Relaxed structures from a DFT study of the gas-phase protolysis TiBr4 + HCOOH → Ti(HCOO)Br3 + HBr

They can include metastable forms and fragments. Learned potentials proposed many of the starting structures.

A free molecule (3 Br, 1 C, 1 H, 2 O and 1 Ti atoms, singlet), relaxed in ωB97X-D3(BJ):
8
pbc="F F F"
Ti 0.605 -0.577 -0.137
Br -0.126 -2.603 0.688
Br 1.372 -1.136 -2.257
Br 2.534 0.149 0.901
O -0.637 0.519 1.222
C -1.133 1.076 0.218
H -1.925 1.842 0.298
O -0.69 0.731 -0.934

The reactants' complex (4 Br, 1 C, 2 H, 2 O and 1 Ti atoms, singlet), relaxed in ωB97X-D3(BJ):
10
pbc="F F F"
Ti -0.569 0.867 1.037
Br -0.629 2.269 2.889
Br -1.404 2.404 -0.504
Br -1.974 -0.787 1.889
Br 1.81 0.555 1.185
O -0.492 -0.458 -0.71
C 0.195 -1.128 -1.465
H -0.256 -1.683 -2.306
O 1.49 -1.279 -1.394
H 1.829 -0.76 -0.621
